Relaxed structures: amorphous Si79Zr14Ba7 oxynitride with 77% N

A learned potential made each cell by melting and quenching, and DFT then relaxed it at 0 K.

A cell of the glass, with its volume free (Ba3N46O14Si34Zr6), relaxed in r2SCAN+rVV10:
103
Lattice="10.7404 0 0 0 10.7404 0 0 0 10.7404" pbc="T T T"
N 0.055 7.57 0.034
Ba 9.384 4.947 0.097
Zr 4.518 9.836 0.085
Si 0.972 1.876 0.244
Si 6.054 4.414 0.395
N 2.968 7.793 0.676
N 8.567 9.821 0.719
Zr 10.66 10.022 0.659
Si 7.452 0.429 0.974
O 7.396 7.37 1.015
N 1.243 3.333 1.134
N 5.679 0.483 1.215
Si 5.799 7.114 1.162
Si 2.246 4.698 1.32
N 7.294 3.927 1.433
N 5.314 5.557 1.458
Si 0.136 7.207 1.719
N 0.912 0.99 1.859
N 1.365 6.013 1.932
N 3.246 9.954 1.998
Si 3.432 8.288 2.283
N 5.237 8.291 2.273
N 8.072 1.189 2.415
N 0.483 8.739 2.359
Si 8.147 2.957 2.52
O 9.617 6.439 2.453
Si 0.486 2.64 2.642
N 9.765 3.434 2.59
Si 4.965 1.02 2.715
Si 2.259 0.285 2.802
N 3.116 4.475 2.883
N 3.348 1.565 3.074
Zr 5.626 4.483 3.246
N 5.681 2.397 3.373
Si 2.053 5.88 3.483
Si 8.395 0.144 3.736
N 3.155 7.219 3.669
Si 5.968 9.095 3.695
N 7.708 9.246 3.799
O 5.421 10.61 3.785
Si 2.946 3.029 3.871
Si 0.287 9.434 3.855
O 9.987 10.687 3.861
N 7.663 3.683 4.097
Zr 9.391 5.143 4.064
N 1.267 2.811 4.207
O 1.662 10.282 4.18
N 0.843 5.499 4.611
Si 6.775 2.264 4.659
N 5.622 5.82 4.847
O 10.279 8.355 4.834
Si 4.338 6.984 4.951
Si 8.621 8.35 5.007
N 7.901 0.99 5.143
N 5.285 8.411 5.121
N 3.726 3.623 5.298
N 8.272 6.716 5.292
Si 0.812 4.01 5.528
N 9.898 3.92 5.816
Si 6.849 6.132 6.082
N 6.198 2.49 6.178
Si 4.607 2.698 6.438
N 3.423 6.573 6.401
O 8.51 9.307 6.36
Si 3.215 4.826 6.593
Si 7.824 0.051 6.678
Zr 8.409 3.013 6.827
Si 5.57 8.735 6.787
O 3.868 1.282 6.923
N 1.692 4.233 7.001
O 1.437 8.563 6.97
N 7.28 4.819 7.063
N 6.226 10.304 7.092
Ba 10.535 6.631 7.251
N 6.208 7.232 7.375
Si 2.826 7.935 7.463
N 4.066 9.184 7.574
Ba 1.026 0.291 7.663
N 8.785 0.954 7.748
N 4.438 4.044 7.699
Si 4.715 0.083 7.761
Si 6.168 4.239 8.188
O 6.48 2.695 8.576
O 9.138 3.235 8.808
N 2.496 7.231 9.007
Si 6.463 6.876 9.058
N 4.733 0.694 9.346
Si 8.945 1.661 9.335
O 7.951 7.605 9.373
Zr 3.386 3.326 9.505
N 6.484 5.195 9.581
O 2.072 1.874 9.781
Si 5.947 1.797 9.907
N 1.445 9.802 10.009
N 5.164 7.337 10.189
Si 1.6 8.157 10.248
O 6.408 9.444 10.244
N 10.283 1.275 10.328
N 7.553 1.405 10.335
Si 3.555 6.659 10.255
N 3.03 5.033 10.562
N 5.061 3.082 10.671
Si 7.727 8.606 10.694

A cell of the glass, with its volume free (Ba3N44O13Si32Zr6), relaxed in r2SCAN+rVV10:
98
Lattice="10.697 0 0 0 10.697 0 0 0 10.697" pbc="T T T"
N 1.454 1.664 0.135
O 0.521 8.089 0.119
N 8.114 4.648 0.175
Si 7.584 6.225 0.215
Si 1.064 9.647 0.344
Si 7.082 10.446 0.666
N 8.875 7.291 0.801
Si 10.51 6.778 0.856
Ba 4.058 7.969 0.93
N 5.466 3.574 1.071
Si 5.011 1.902 1.166
Si 2.264 2.748 1.171
N 6.335 6.495 1.295
N 6.19 0.833 1.667
Ba 9.504 2.775 1.795
N 7.148 9.256 1.91
N 1.654 9.715 1.943
N 3.425 1.638 1.983
O 1.431 3.726 2.134
O 4.021 5.244 2.152
Si 5.649 5.157 2.168
N 0.834 6.821 2.257
Si 2.784 0.208 2.812
Zr 7.819 7.415 2.752
Si 0.81 8.467 2.936
Zr 2.288 5.47 3.096
O 3.37 7.34 3.24
N 9.872 8.714 3.246
O 9 5.772 3.312
Zr 6.303 10.389 3.411
N 4.075 9.953 3.529
N 8.525 0.597 3.562
N 6.403 5.571 3.646
N 7.88 3.205 3.658
O 1.689 0.748 3.934
Si 7.842 4.811 4.024
Si 9.154 9.873 4.217
Si 3.378 8.527 4.304
Si 8.059 1.862 4.549
N 1.644 8.78 4.491
N 7.746 9.012 4.853
N 1.995 5.276 5.015
O 6.532 1.157 5.103
Si 1.219 10.358 5.097
Ba 10.477 6.701 5.463
N 10.241 10.434 5.533
O 8.442 4.915 5.587
O 4.197 7.985 5.627
N 8.738 2.151 6.2
Si 6.003 1.825 6.486
N 6.379 3.468 6.516
Si 2.181 4.623 6.533
N 2.147 10.646 6.461
N 1.94 2.931 6.645
Si 7.825 8.857 6.57
Si 8.104 3.748 6.682
Si 9.572 0.728 6.812
Si 2.755 1.486 6.822
N 4.438 1.559 6.867
Si 5.135 7.54 6.854
N 6.114 6.054 7.07
N 8.672 7.529 7.247
N 6.268 8.774 7.238
Si 5.309 4.534 7.381
N 3.684 5.248 7.354
N 8.456 10.23 7.587
N 0.988 5.022 7.746
Si 7.677 6.27 7.806
O 6.471 1.248 8.031
N 10.651 1.061 8.084
N 8.44 4.708 8.085
N 0.509 7.971 8.179
Zr 1.295 9.881 8.233
N 4.486 7.74 8.497
N 2.753 1.486 8.571
Si 4.552 1.898 8.631
Zr 1.19 3.015 8.729
Si 7.375 0.148 8.825
N 5.056 3.516 8.832
Si 3.723 6.251 8.788
Si 0.877 6.358 8.77
Si 6.098 8.317 8.915
N 7.293 7.068 9.358
Zr 9.422 8.274 9.369
O 2.324 6.526 9.533
Si 9.853 1.135 9.674
N 9.979 2.904 9.687
Si 9.196 4.433 9.651
N 6.493 9.709 9.822
O 4.611 5.684 10.05
N 10.433 5.835 9.984
N 2.446 9.859 10.024
Si 2.812 0.819 10.143
N 10.433 10.215 10.1
N 8.175 0.775 10.225
N 4.49 1.307 10.277
Si 4.589 4.09 10.39
O 2.958 3.719 10.64

A cell of the glass, with its volume free (Ba3N46O14Si34Zr6), relaxed in r2SCAN+rVV10:
103
Lattice="10.7959 0 0 0 10.7959 0 0 0 10.7959" pbc="T T T"
O 0.866 2.247 0.145
Si 7.439 2.577 0.204
N 5.899 6.237 0.403
Si 3.812 9.681 0.595
Si 10.123 2.173 0.738
N 7.527 4.111 0.879
Zr 4.765 1.518 1.043
N 2.87 0.358 1.059
Ba 8.115 10.02 1.126
Si 3.475 4.732 1.283
Si 9.142 5.107 1.263
N 0.008 6.008 1.477
O 7.012 1.707 1.597
N 10.092 3.675 1.552
O 0.941 9.212 1.616
O 9.945 0.931 1.727
Si 0.108 7.685 1.771
N 3.924 6.225 2.025
N 4.361 3.376 2.084
Si 5.663 6.296 2.067
N 2.095 4.202 2.155
N 4.052 9.014 2.265
Si 0.522 4.664 2.353
O 9.447 8.121 2.54
N 6.618 7.695 2.58
N 8.544 5.622 2.876
Si 3.281 7.483 2.922
N 4.923 0.894 2.986
Zr 6.419 3.019 3.149
Si 3.017 3.239 3.223
Si 8.199 7.228 3.24
N 1.581 7.409 3.198
O 5.934 5.138 3.288
Zr 2.95 10.746 3.378
O 2.22 1.855 3.54
Si 5.471 8.637 3.502
N 0.085 4.572 4.001
Ba 10.456 1.555 4.24
Si 9.134 4.655 4.173
N 8.275 3.204 4.323
N 4.378 7.564 4.285
N 6.419 9.812 4.403
Si 5.484 0.532 4.597
O 3.418 3.946 4.676
Si 1.323 8.04 4.723
N 8.052 7.559 4.886
N 6.217 1.988 5.027
N 1.839 9.593 4.98
N 9.226 10.245 5.069
Zr 5.048 5.715 5.234
Si 7.859 9.237 5.231
N 4.019 10.792 5.248
Si 0.255 5.241 5.609
Si 7.392 3.002 5.829
N 9.323 5.231 5.788
N 0.661 6.991 5.852
N 6.555 4.517 6.189
Si 2.81 4.139 6.32
Si 2.908 10.057 6.3
O 3.552 5.595 6.48
N 1.169 4.244 6.577
O 5.873 7.137 6.593
Zr 7.997 6.408 6.7
Si 9.583 10.061 6.705
N 8.141 9.082 6.999
N 3.618 3.091 7.349
N 2.14 0.458 7.365
N 7.748 2.456 7.442
N 3.433 8.77 7.36
N 0.182 9.261 7.402
Si 0.291 7.561 7.464
Si 4.939 7.951 7.635
N 9.935 0.679 7.737
N 4.96 1.008 8.045
Si 3.374 1.537 7.988
Zr 5.723 3.226 8.016
N 9.713 6.799 8.123
Si 0.678 10.735 8.163
O 5.888 9.036 8.357
Si 8.581 1.434 8.549
O 1.508 7.186 8.527
Si 7.448 9.344 8.496
N 4.281 7.004 8.89
Si 2.904 7.972 8.863
N 7.494 0.133 9.074
N 6.221 4.988 9.086
Ba 1.124 4.515 9.341
Si 5.825 0.558 9.397
O 2.877 1.776 9.58
O 8.096 8.368 9.634
Si 9.368 7.293 9.739
Si 4.82 5.751 9.888
N 0.881 10.646 9.872
N 6.052 2.205 10.077
N 8.934 2.125 10.202
N 3.526 4.805 10.418
N 2.698 8.736 10.402
Si 7.135 5.313 10.5
Si 1.883 1.029 10.625
N 8.72 5.962 10.584
N 10.541 8.073 10.701
N 5.204 10.428 10.74
Si 1.018 9.177 10.753

A cell of the glass, with its volume free (Ba3N46O14Si34Zr6), relaxed in r2SCAN+rVV10:
103
Lattice="10.8993 0 0 0 10.8993 0 0 0 10.8993" pbc="T T T"
N 1.804 0.837 0.256
O 5.403 2.448 0.326
N 0.602 3.292 0.352
Zr 1.416 5.101 0.579
N 2.881 9.067 0.641
Si 3.25 10.819 0.629
Zr 10.855 0.148 0.718
Si 4.807 3.959 0.772
N 10.86 8.844 0.817
N 3.132 4.001 0.95
O 5.991 7.147 0.971
N 8.484 6.797 1.23
N 7.471 0.485 1.256
Si 7.399 8.068 1.281
O 9.833 1.574 1.586
O 9.198 4.105 1.569
N 10.888 6.159 1.828
Zr 2.102 2.357 1.912
N 3.806 0.672 1.998
O 3.761 6.779 2.005
Si 9.302 5.631 2.15
Si 3.105 8.289 2.122
N 5.682 4.632 2.195
Si 5.278 6.325 2.308
Si 0.072 7.827 2.312
Si 9.855 2.857 2.523
Si 6.997 10.544 2.539
N 7.245 8.907 2.72
O 1.097 0.555 2.791
N 1.63 8.025 2.912
N 0.399 3.312 3.268
Si 4.288 10.861 3.438
O 3.195 3.026 3.515
N 3.765 9.202 3.457
O 5.946 0.156 3.626
O 8.634 2.766 3.596
N 9.844 8.174 3.568
Si 6.59 4.903 3.689
N 8.459 5.412 3.711
N 6.092 6.567 3.781
Si 0.6 0.471 4.326
Si 2.318 8.735 4.313
Zr 7.954 7.502 4.388
N 9.889 0.668 4.582
Si 8.559 3.916 4.73
N 3.643 0.626 4.848
Si 3.177 2.305 4.905
Si 0.59 3.606 4.962
Si 10.588 8.699 5.03
N 1.084 9.77 4.953
N 6.843 3.895 5.052
O 2.7 7.515 5.348
N 1.432 1.987 5.464
N 1.596 4.806 5.503
O 0.162 7.286 5.698
N 9.869 3.745 5.848
Si 1.549 6.408 5.949
N 9.267 9.372 5.973
Si 9.506 0.226 6.107
N 4.252 2.653 6.21
Si 4.162 0.852 6.481
N 8.067 7.009 6.56
N 5.754 0.518 6.825
Zr 6.319 2.684 6.759
Si 1.39 1.253 7.114
N 10.753 0.547 7.289
N 8.307 0.95 7.282
Si 8.661 8.468 7.265
N 2.833 0.346 7.431
Si 9.515 3.994 7.547
N 1.886 6.562 7.593
N 7.8 4.25 7.708
Ba 3.424 8.664 7.765
Si 6.941 0.034 7.881
Si 8.159 5.932 7.905
N 7.281 9.272 7.934
Ba 3.548 4.433 8.098
N 9.93 5.588 8.293
Si 9.649 1.109 8.475
Si 0.696 6.132 8.628
O 9.639 8.267 8.559
N 1.649 2.026 8.705
O 5.414 2.584 8.663
N 10.007 2.822 8.721
Si 2.342 0.483 9.304
O 1.21 4.623 9.254
Si 6.818 8.343 9.269
N 7.521 6.669 9.38
N 5.237 7.795 9.417
N 1.483 9.865 9.381
N 6.697 0.519 9.539
Si 0.61 3.073 9.584
Si 5.278 1.471 9.88
N 3.97 0.394 9.985
N 9.384 0.367 9.988
N 0.92 7.023 10.122
Si 5.846 6.43 10.182
N 5.298 4.926 10.357
Zr 9.622 7.441 10.405
Ba 7.837 3.306 10.512
Si 1.408 8.7 10.569
N 7.685 8.978 10.704
Si 7.849 10.777 10.658

A cell of the glass, with its volume free (Ba3N44O13Si32Zr6), relaxed in r2SCAN+rVV10:
98
Lattice="10.5933 0 0 0 10.5933 0 0 0 10.5933" pbc="T T T"
N 7.798 8.171 0.107
N 2.059 0.648 0.449
Ba 9.959 4.149 0.618
N 2.66 8.425 0.574
Si 3.338 10.068 0.609
N 8.909 0.83 1.142
O 2.629 3.88 1.234
N 10.362 9.003 1.281
Si 7.283 0.363 1.404
Zr 1.285 7.298 1.419
Zr 0.336 0.654 1.728
Si 6.172 5.037 1.677
Si 7.291 7.735 1.695
N 4.511 10.223 1.748
O 6.057 6.694 1.887
O 4.833 4.501 2.396
N 7.281 9.375 2.36
O 0.552 2.52 2.582
N 8.539 6.962 2.555
N 7.455 4.262 2.678
Si 3.205 4.405 2.704
N 6.859 1.271 2.766
N 2.567 6.014 2.811
N 10.163 4.985 3.253
Zr 9.446 8.72 3.318
Si 4.149 9.92 3.301
Si 8.542 5.471 3.447
N 1.367 8.235 3.45
Si 7.41 2.687 3.6
O 2.727 0.029 3.708
Si 6.932 10.402 3.701
Si 10.488 3.408 3.805
N 0.107 10.566 3.799
Si 2.729 7.235 3.951
N 4.123 8.295 4.025
N 3.064 3.478 4.072
N 9.105 2.367 4.191
Si 1.513 9.711 4.307
N 5.438 10.339 4.573
N 8.272 10.258 4.713
Si 9.556 0.789 4.81
N 6.472 2.633 4.994
O 9.653 7.607 5.011
N 8.138 5.519 5.142
O 0.471 3.85 5.305
Si 5.248 8.661 5.296
Si 2.883 2.579 5.425
Ba 5.275 4.927 5.414
Zr 0.469 5.894 5.411
N 6.819 8.129 5.449
Si 5.704 1.302 5.65
N 2.387 6.782 5.596
O 1.604 1.584 5.73
Si 8.129 7.089 5.752
O 4.116 1.54 5.857
N 1.72 9.488 6.033
N 9.93 0.518 6.493
Si 1.039 0.376 6.698
Si 2.627 8.097 6.697
Ba 8.869 3.317 6.825
O 3.028 3.597 6.766
N 4.385 8.429 6.795
Zr 8.143 9.732 6.878
N 6.613 0.701 7.002
N 8.526 7.619 7.321
N 0.205 6.001 7.493
O 5.924 6.191 7.682
Si 5.418 7.716 8.038
N 1.707 0.509 8.268
Si 3.247 3.253 8.334
N 6.136 3.765 8.297
Si 9.283 6.503 8.331
N 2.276 7.73 8.351
O 6.495 8.939 8.366
Si 3.373 0.306 8.515
N 4.08 1.779 8.634
Zr 6.169 1.699 8.761
Si 1.035 6.68 8.87
N 8.649 5.1 8.959
Si 5.32 5.348 9.14
N 3.791 4.595 9.226
N 1.82 3.127 9.348
N 8.834 10.045 9.262
Si 7.413 4.084 9.402
N 4.772 7.122 9.515
N 10.207 7.433 9.546
N 3.937 9.732 9.511
N 8.07 2.469 9.553
Si 1.455 1.501 9.691
Si 3.385 8.067 9.662
Si 7.202 9.444 9.754
O 10.478 1.579 10.043
Si 8.899 1.078 10.054
Si 2.483 4.446 10.318
N 1.508 5.832 10.33
N 6.573 0.262 10.441
Si 9.483 8.671 10.422
N 6.359 4.832 10.581

A cell of the glass, with its volume free (Ba3N44O13Si33Zr5), relaxed in r2SCAN+rVV10:
98
Lattice="10.6525 0 0 0 10.6525 0 0 0 10.6525" pbc="T T T"
O 6.533 9.67 0.03
N 6.742 4.056 0.133
N 9.258 5.46 0.131
Si 3.419 5.251 0.248
N 1.656 4.976 0.421
Si 7.737 5.238 0.903
N 6.899 6.795 0.959
N 7.393 1.425 1.116
N 1.565 10.376 1.269
Si 6.781 2.98 1.437
N 0.341 2.426 1.619
Zr 0.122 4.579 1.689
N 4.146 5.824 1.689
O 3.128 1.925 1.769
Si 1.646 1.268 1.916
O 2.123 7.732 1.991
Si 5.655 6.638 2.094
O 5.377 2.942 2.248
N 7.987 3.996 2.231
N 10.232 8.388 2.175
Si 1.201 9.069 2.258
Si 7.729 0.724 2.601
N 4.863 8.052 2.644
N 9.415 0.375 2.737
Si 3.423 7.068 2.712
N 7.311 9.708 2.684
O 9.555 5.859 2.939
Si 8.988 9.389 2.893
Si 4.274 2.016 2.965
O 1.518 4.819 3.046
Si 10.317 1.737 3.051
O 4.802 0.484 3.204
O 6.286 5.835 3.347
Si 9.956 7.265 3.538
N 1.242 1.295 3.686
N 7.405 1.873 3.859
Si 8.156 3.495 3.883
Zr 5.637 9.503 3.908
N 1.548 9.317 3.967
N 9.833 2.925 4.225
N 3.61 2.662 4.369
Zr 1.696 3.517 4.406
N 3.142 6.907 4.406
N 9.087 8.498 4.404
O 0.456 6.919 4.663
Si 1.811 7.861 4.838
Si 1.15 0.043 4.904
Si 6.296 5.564 4.943
N 7.517 4.397 5.212
N 10.161 0.295 5.519
Si 7.129 1.275 5.491
N 4.839 4.837 5.525
N 7.259 10.244 5.468
O 6.52 7.055 5.592
Si 4.501 3.155 5.724
Si 8.883 9.664 5.678
Si 9.897 1.992 5.792
Si 3.518 5.918 5.848
O 4.376 9.308 5.831
N 2.115 4.898 5.899
N 5.891 2.284 6.091
N 2.209 0.237 6.313
N 8.367 2.14 6.505
N 0.731 2.646 6.505
N 1.682 8.259 6.46
Si 7.132 3.427 6.659
Si 2.985 9.358 6.835
Zr 10.491 7.202 6.868
Si 0.891 4.429 6.99
N 10.103 5.263 6.995
Zr 5.752 8.2 7.047
O 3.429 2.83 7.087
Si 2.105 1.679 7.192
N 4.047 6.843 7.155
N 9.231 8.911 7.195
O 6.762 9.594 8.047
N 6.785 4.056 8.131
N 1.586 4.428 8.547
N 3.378 9.138 8.454
Si 8.289 9.462 8.526
Si 3.895 7.472 8.746
N 2.164 1.703 8.887
Si 2.848 3.28 8.89
N 0.295 7.027 9.133
Ba 9.197 3.007 9.157
N 5.536 7.54 9.201
N 8.679 0.2 9.432
Si 5.899 3.376 9.422
Ba 0.678 9.976 9.393
N 6.041 1.668 9.565
Si 1.478 5.837 9.576
N 8.32 8.003 9.601
N 4.128 3.907 9.835
N 2.998 6.564 9.818
Si 9.47 6.838 9.885
Si 7.184 0.582 10.228
Si 6.705 8.014 10.303
Ba 4.105 0.047 10.465
